Relaxed structures: Pm-3m LaPd3(110) on Pna21 BiInO3(010)

2 cells of LaPd3(110) on 1 of BiInO3(010), with [1-10] along [100]; the film is strained by +0.9% and −0.5% in the plane and +0.1% along its normal. The learned potential PET-MAD placed the film on the substrate, for up to three pairs of terminations. DFT then relaxed up to 6 Å on each side of the interface, with the rest of the substrate held and the rest of the film rigid, and the same atoms of each slab alone.

The interface (14 Bi, 14 In, 8 La, 42 O and 24 Pd atoms), relaxed in r2SCAN+rVV10:
102
Lattice="5.9716 0 0 0 8.3225 0 0 0 44.8" pbc="T T F"
O 4.521 7.03 6.954
O 4.237 1.939 7.097
O 5.772 4.326 7.473
Bi 3.062 8.303 7.623
Bi 3.586 3.946 7.657
In 0.149 6.371 8.017
In 0.108 2.243 8.069
O 2.163 6.227 8.612
O 0.465 0.245 8.652
O 1.917 2.888 8.876
O 4.623 3.124 9.544
O 3.402 0.262 9.801
O 5.121 6.324 9.925
In 2.985 2.256 10.614
In 3.037 6.462 10.555
Bi 5.676 0.025 10.695
Bi 0.399 4.254 10.674
O 2.676 4.474 11.312
O 0.992 2.202 11.519
O 1.297 7.114 11.715
O 4.215 7.118 12.334
O 3.966 2.22 12.531
O 5.694 4.45 12.785
Bi 2.635 0.013 13.435
In 5.971 2.306 13.43
Bi 3.336 4.175 13.421
In 0.001 6.467 13.426
O 0.278 0.289 14.071
O 2.005 6.381 14.326
O 1.757 2.957 14.522
O 4.743 2.957 15.143
O 4.991 6.381 15.34
O 3.264 0.289 15.594
Bi 5.621 0.013 16.23
In 2.985 2.306 16.235
Bi 0.35 4.175 16.245
In 2.987 6.467 16.239
O 2.708 4.45 16.881
O 0.981 2.22 17.135
O 1.229 7.118 17.331
O 4.215 7.118 17.953
O 3.966 2.22 18.149
O 5.694 4.45 18.403
In 5.971 2.306 19.049
Bi 3.336 4.175 19.039
In 0.001 6.467 19.045
Bi 2.635 0.013 19.054
O 0.278 0.289 19.69
O 2.005 6.381 19.944
O 1.757 2.957 20.14
O 4.745 2.973 20.77
O 4.956 6.382 20.939
O 3.266 0.3 21.199
Bi 0.363 4.199 21.793
Bi 5.632 8.321 21.818
In 2.984 2.306 21.872
In 2.961 6.482 21.89
O 2.745 4.442 22.582
O 0.973 2.236 22.681
O 1.176 7.028 22.887
O 4.23 7.137 23.529
O 3.961 2.14 23.794
O 5.61 4.433 23.933
In 0.052 6.439 24.541
In 0.09 2.338 24.572
Bi 3.382 4.131 24.783
Bi 3.501 0.108 25.16
O 5.765 0.292 25.208
O 1.673 3.014 25.751
O 1.176 6.26 26.275
Pd 3.912 6.261 26.749
Pd 4.317 2.273 26.779
La 0.773 4.3 27.491
La 0.605 8.242 27.493
Pd 3.55 0.127 28.122
Pd 3.644 4.206 28.271
Pd 5.196 6.323 29.343
Pd 2.12 2.119 29.41
Pd 5.267 2.135 29.38
Pd 2.157 6.311 29.422
Pd 0.703 0.05 30.769
Pd 0.7 4.244 30.768
La 3.704 0.073 30.921
La 3.695 4.21 30.957
Pd 2.195 2.149 32.335
Pd 5.181 2.149 32.335
Pd 2.195 6.31 32.335
Pd 5.181 6.31 32.335
La 0.699 0.067 33.779
La 0.699 4.229 33.779
Pd 3.708 0.069 33.855
Pd 3.708 4.23 33.855
Pd 2.264 2.15 35.214
Pd 2.264 6.312 35.214
Pd 5.11 2.149 35.319
Pd 5.11 6.311 35.319
Pd 0.602 0.067 36.578
Pd 0.602 4.228 36.578
La 3.667 0.069 36.93
La 3.667 4.231 36.93
Pd 1.712 2.145 37.85
Pd 1.712 6.306 37.85

The strained slab of Pm-3m LaPd3(110) alone (8 La and 24 Pd atoms), relaxed in r2SCAN+rVV10:
32
Lattice="5.9716 0 0 0 8.3225 0 0 0 25.6" pbc="T T F"
Pd 4.797 2.153 7.293
Pd 4.797 6.314 7.293
La 0.749 0.075 8.225
La 0.749 4.236 8.225
Pd 3.649 0.072 8.54
Pd 3.649 4.234 8.54
Pd 2.183 2.154 9.805
Pd 2.183 6.315 9.805
Pd 5.278 2.154 9.909
Pd 5.278 6.316 9.909
Pd 0.759 0.074 11.27
Pd 0.759 4.235 11.27
La 3.729 0.074 11.366
La 3.729 4.235 11.366
Pd 2.237 2.154 12.799
Pd 5.222 2.154 12.799
Pd 2.237 6.316 12.799
Pd 5.222 6.316 12.799
La 0.74 0.073 14.244
La 0.74 4.234 14.244
Pd 3.749 0.074 14.32
Pd 3.749 4.236 14.32
Pd 2.305 2.156 15.679
Pd 2.305 6.317 15.679
Pd 5.152 2.155 15.783
Pd 5.152 6.316 15.783
Pd 0.643 0.072 17.043
Pd 0.643 4.233 17.043
La 3.709 0.075 17.394
La 3.709 4.236 17.394
Pd 1.754 2.15 18.314
Pd 1.754 6.312 18.314

The interface (14 Bi, 14 In, 8 La, 42 O and 24 Pd atoms), relaxed in r2SCAN+rVV10:
102
Lattice="5.9716 0 0 0 8.3225 0 0 0 44.8" pbc="T T F"
O 4.521 7.03 7.097
O 4.237 1.939 7.241
O 5.772 4.326 7.616
Bi 3.586 3.946 7.801
Bi 3.062 8.303 7.766
In 0.108 2.243 8.212
In 0.149 6.371 8.16
O 0.465 0.245 8.795
O 2.163 6.227 8.756
O 1.917 2.888 9.02
O 4.623 3.124 9.688
O 3.402 0.262 9.944
O 5.121 6.324 10.069
In 3.037 6.462 10.698
Bi 5.676 0.025 10.839
In 2.985 2.256 10.757
Bi 0.399 4.254 10.817
O 2.676 4.474 11.456
O 0.992 2.202 11.662
O 1.297 7.114 11.859
O 4.215 7.118 12.478
O 3.966 2.22 12.675
O 5.694 4.45 12.929
Bi 2.635 0.013 13.579
In 5.971 2.306 13.574
Bi 3.336 4.175 13.565
In 0.001 6.467 13.57
O 0.278 0.289 14.215
O 2.005 6.381 14.469
O 1.757 2.957 14.666
O 4.743 2.957 15.287
O 4.991 6.381 15.484
O 3.264 0.289 15.738
Bi 5.621 0.013 16.374
In 2.985 2.306 16.379
Bi 0.35 4.175 16.388
In 2.987 6.467 16.383
O 2.708 4.45 17.024
O 0.981 2.22 17.278
O 1.229 7.118 17.475
O 4.215 7.118 18.096
O 3.966 2.22 18.293
O 5.694 4.45 18.547
Bi 2.635 0.013 19.197
In 5.971 2.306 19.192
Bi 3.336 4.175 19.183
In 0.001 6.467 19.188
O 0.278 0.289 19.833
O 2.005 6.381 20.087
O 1.757 2.957 20.284
O 4.776 2.889 20.902
O 4.934 6.452 21.073
O 3.245 0.301 21.399
Bi 5.663 0.053 21.889
Bi 0.465 4.194 21.907
In 3.054 2.333 22.083
In 2.991 6.485 22.05
O 2.694 4.436 22.446
O 1 2.221 22.78
O 1.109 6.985 22.876
O 3.896 2.274 24.108
O 3.931 6.557 24.09
O 5.636 4.395 24.187
In 0.023 2.289 24.614
In 0.066 6.472 24.59
O 5.539 0.231 25.039
Bi 3.432 4.409 24.994
Bi 3.341 0.191 25.183
O 1.149 2.354 26.305
O 1.156 6.431 26.305
La 0.68 0.238 27.412
La 0.873 4.389 27.46
Pd 3.906 4.305 27.678
Pd 3.727 0.347 27.82
Pd 5.232 6.475 29.148
Pd 2.282 2.332 29.221
Pd 5.27 2.318 29.205
Pd 2.303 6.488 29.175
Pd 0.774 0.223 30.556
Pd 0.79 4.423 30.554
La 3.759 0.231 30.731
La 3.779 4.407 30.685
Pd 2.24 2.328 32.093
Pd 5.294 2.324 32.095
Pd 2.243 6.473 32.091
Pd 5.292 6.478 32.091
La 0.782 0.238 33.614
Pd 3.767 0.24 33.561
La 0.782 4.399 33.614
Pd 3.767 4.401 33.561
Pd 2.332 2.321 34.969
Pd 5.207 2.32 34.972
Pd 2.332 6.482 34.969
Pd 5.207 6.481 34.972
Pd 0.781 0.238 36.475
Pd 0.781 4.4 36.475
La 3.766 0.236 36.678
La 3.766 4.397 36.678
Pd 2.159 2.318 37.723
Pd 5.367 2.316 37.729
Pd 2.159 6.479 37.723
Pd 5.367 6.478 37.729

The strained slab of Pm-3m LaPd3(110) alone (8 La and 24 Pd atoms), relaxed in r2SCAN+rVV10:
32
Lattice="5.9716 0 0 0 8.3225 0 0 0 24" pbc="T T F"
La 0.802 0.221 7.011
La 0.802 4.383 7.011
Pd 3.787 0.22 7.162
Pd 3.787 4.381 7.162
Pd 2.268 2.301 8.373
Pd 5.307 2.301 8.374
Pd 2.268 6.462 8.373
Pd 5.307 6.462 8.374
Pd 0.802 0.22 9.873
Pd 0.802 4.381 9.873
La 3.788 0.22 9.994
La 3.788 4.381 9.994
Pd 2.273 2.301 11.378
Pd 5.301 2.301 11.379
Pd 2.273 6.462 11.378
Pd 5.301 6.462 11.379
La 0.801 0.219 12.916
Pd 3.787 0.221 12.863
La 0.801 4.381 12.916
Pd 3.787 4.382 12.863
Pd 2.351 2.302 14.271
Pd 5.227 2.301 14.274
Pd 2.351 6.463 14.271
Pd 5.227 6.462 14.274
Pd 0.8 0.22 15.777
Pd 0.8 4.381 15.777
La 3.785 0.217 15.98
La 3.785 4.379 15.98
Pd 2.178 2.299 17.025
Pd 5.387 2.297 17.031
Pd 2.178 6.46 17.025
Pd 5.387 6.459 17.031

The interface (14 Bi, 14 In, 8 La, 42 O and 24 Pd atoms), relaxed in r2SCAN+rVV10:
102
Lattice="5.9716 0 0 0 8.3225 0 0 0 43.2" pbc="T T F"
O 4.521 7.03 6.504
O 4.237 1.939 6.648
O 5.772 4.326 7.023
Bi 3.586 3.946 7.208
Bi 3.062 8.303 7.174
In 0.108 2.243 7.619
In 0.149 6.371 7.567
O 0.465 0.245 8.202
O 2.163 6.227 8.163
O 1.917 2.888 8.427
O 4.623 3.124 9.095
O 3.402 0.262 9.352
O 5.121 6.324 9.476
In 3.037 6.462 10.105
Bi 5.676 0.025 10.246
In 2.985 2.256 10.164
Bi 0.399 4.254 10.225
O 2.676 4.474 10.863
O 0.992 2.202 11.069
O 1.297 7.114 11.266
O 4.215 7.118 11.885
O 3.966 2.22 12.082
O 5.694 4.45 12.336
Bi 2.635 0.013 12.986
In 5.971 2.306 12.981
Bi 3.336 4.175 12.972
In 0.001 6.467 12.977
O 0.278 0.289 13.622
O 2.005 6.381 13.876
O 1.757 2.957 14.073
O 4.743 2.957 14.694
O 4.991 6.381 14.891
O 3.264 0.289 15.145
Bi 5.621 0.013 15.781
In 2.985 2.306 15.786
Bi 0.35 4.175 15.795
In 2.987 6.467 15.79
O 2.708 4.45 16.431
O 0.981 2.22 16.685
O 1.229 7.118 16.882
O 4.215 7.118 17.503
O 3.966 2.22 17.7
O 5.694 4.45 17.954
Bi 2.635 0.013 18.604
In 5.971 2.306 18.599
Bi 3.336 4.175 18.59
In 0.001 6.467 18.595
O 0.278 0.289 19.24
O 2.005 6.381 19.495
O 1.757 2.957 19.691
O 4.723 2.972 20.326
O 5.012 6.366 20.525
O 3.304 0.299 20.698
Bi 5.613 0.061 21.387
In 2.946 2.303 21.41
Bi 0.291 4.208 21.39
In 2.994 6.452 21.404
O 2.691 4.446 22.143
O 0.929 2.204 22.25
O 1.378 7.404 22.529
O 4.261 7.15 23.072
O 3.846 1.913 23.311
O 5.475 4.387 23.405
In 5.849 2.229 24.082
Bi 2.692 8.17 24.21
Bi 3.137 4.142 24.332
In 5.847 6.347 24.378
O 2.024 6.069 24.596
O 0.209 0.266 25.08
O 1.342 3.159 25.277
Pd 4.681 1.597 26.474
Pd 2.081 1.558 26.572
Pd 4.542 5.75 26.599
Pd 1.893 5.824 26.717
La 0.383 3.669 27.555
La 0.3 7.893 27.62
Pd 3.386 3.618 27.89
Pd 3.313 7.868 27.917
Pd 1.816 1.583 29.348
Pd 4.88 1.596 29.322
Pd 1.816 5.727 29.374
Pd 4.898 5.749 29.354
Pd 0.377 3.653 30.758
La 3.365 3.667 30.769
Pd 0.368 7.836 30.769
La 3.361 7.822 30.779
Pd 1.879 1.584 32.249
Pd 4.851 1.586 32.246
Pd 1.879 5.745 32.249
Pd 4.851 5.747 32.246
La 0.376 3.665 33.685
La 0.376 7.826 33.685
Pd 3.363 3.664 33.793
Pd 3.363 7.826 33.793
Pd 1.929 1.586 35.273
Pd 4.799 1.584 35.269
Pd 1.929 5.747 35.273
Pd 4.799 5.745 35.269
Pd 0.379 3.663 36.472
Pd 0.379 7.824 36.472
La 3.366 3.67 36.694
La 3.366 7.831 36.694

The strained slab of Pm-3m LaPd3(110) alone (8 La and 24 Pd atoms), relaxed in r2SCAN+rVV10:
32
Lattice="5.9716 0 0 0 8.3225 0 0 0 24" pbc="T T F"
Pd 2.024 1.576 6.944
Pd 4.778 1.577 6.944
Pd 2.025 5.737 6.944
Pd 4.778 5.738 6.944
La 0.415 3.657 8.054
La 0.415 7.818 8.056
Pd 3.401 3.656 8.223
Pd 3.401 7.818 8.223
Pd 1.88 1.577 9.695
Pd 4.926 1.577 9.695
Pd 1.88 5.737 9.695
Pd 4.926 5.738 9.695
Pd 0.418 3.657 11.117
La 3.403 3.657 11.112
Pd 0.418 7.818 11.118
La 3.403 7.818 11.112
Pd 1.918 1.576 12.593
Pd 4.891 1.577 12.59
Pd 1.918 5.737 12.593
Pd 4.891 5.739 12.59
La 0.416 3.657 14.028
La 0.416 7.818 14.028
Pd 3.403 3.656 14.136
Pd 3.403 7.817 14.136
Pd 1.969 1.578 15.616
Pd 4.839 1.576 15.613
Pd 1.969 5.739 15.616
Pd 4.839 5.737 15.613
Pd 0.419 3.655 16.816
Pd 0.419 7.816 16.816
La 3.406 3.662 17.038
La 3.406 7.823 17.038
